Relaxed crystal structures

KPdIO6 (P312), relaxed in r2SCAN+rVV10:
{"group": "P312", "cell": {"a": 5.134, "c": 5.936}, "sites": [["K", "1a", 0, 0, 0], ["Pd", "1d", "1/3", "2/3", 0.5], ["I", "1f", "2/3", "1/3", 0.5], ["O", "6l", 0.3773, 0.0149, 0.6806]]}

KIBr4 (I4/mcm), relaxed in r2SCAN+rVV10:
{"group": "I4/mcm", "cell": {"a": 7.873, "c": 13.83}, "sites": [["K", "4a", 0, 0, 0.25], ["I", "4d", 0, 0.5, 0], ["Br", "16l", 0.1737, 0.6737, 0.1356]]}

KIBr2Cl2 (I4cm), relaxed in r2SCAN+rVV10:
{"group": "I4cm", "cell": {"a": 7.675, "c": 13.494}, "sites": [["K", "4a", 0, 0, 0.266], ["I", "4b", 0.5, 0, -0.0046], ["Br", "8c", 0.175, 0.675, 0.1324], ["Cl", "8c", 0.1687, 0.6687, 0.8619]]}

KNbCl6 (R-3), relaxed in r2SCAN+rVV10:
{"group": "R-3", "cell": {"a": 6.572, "c": 18.218}, "sites": [["K", "3b", 0, 0, 0.5], ["Nb", "3a", 0, 0, 0], ["Cl", "18f", 0.3214, 0.2583, 0.0743]]}

KIBr2Cl2 (Fmmm), relaxed in r2SCAN+rVV10:
{"group": "Fmmm", "cell": {"a": 10.773, "b": 11.025, "c": 13.544}, "sites": [["K", "8f", 0.25, 0.25, 0.25], ["I", "4a", 0, 0, 0], ["I", "4b", 0, 0, 0.5], ["Br", "16n", 0.177, 0, 0.1394], ["Cl", "16m", 0, 0.1649, 0.3697]]}

KIBr2Cl2 (Ima2), relaxed in r2SCAN+rVV10:
{"group": "Ima2", "cell": {"a": 13.574, "b": 7.717, "c": 7.61}, "sites": [["K", "4a", 0, 0, 0.015], ["I", "4b", 0.25, 0.4866, -0.0046], ["Br", "8c", 0.3859, 0.6632, 0.1718], ["Cl", "8c", 0.3831, 0.3191, 0.8289]]}

KIBr2Cl2 (I-42m), relaxed in r2SCAN+rVV10:
{"group": "I-42m", "cell": {"a": 7.681, "c": 13.513}, "sites": [["K", "4c", 0, 0.5, 0], ["I", "4e", 0, 0, 0.2406], ["Br", "8i", 0.1739, 0.1739, 0.3789], ["Cl", "8i", 0.1689, 0.1689, 0.1088]]}

KIBr2Cl2 (P21/m), relaxed in r2SCAN+rVV10:
{"group": "P2_1/m", "cell": {"a": 7.053, "b": 8.384, "c": 7.008, "beta": 90.47}, "sites": [["K", "2d", 0.5, 0, 0.5], ["I", "2e", 1.0245, 0.25, 0.9447], ["Br", "2e", 0.355, 0.25, 0.1258], ["Br", "2e", 0.835, 0.25, 0.2702], ["Cl", "2e", 0.7108, 0.25, 0.7517], ["Cl", "2e", 0.2021, 0.25, 0.6275]]}
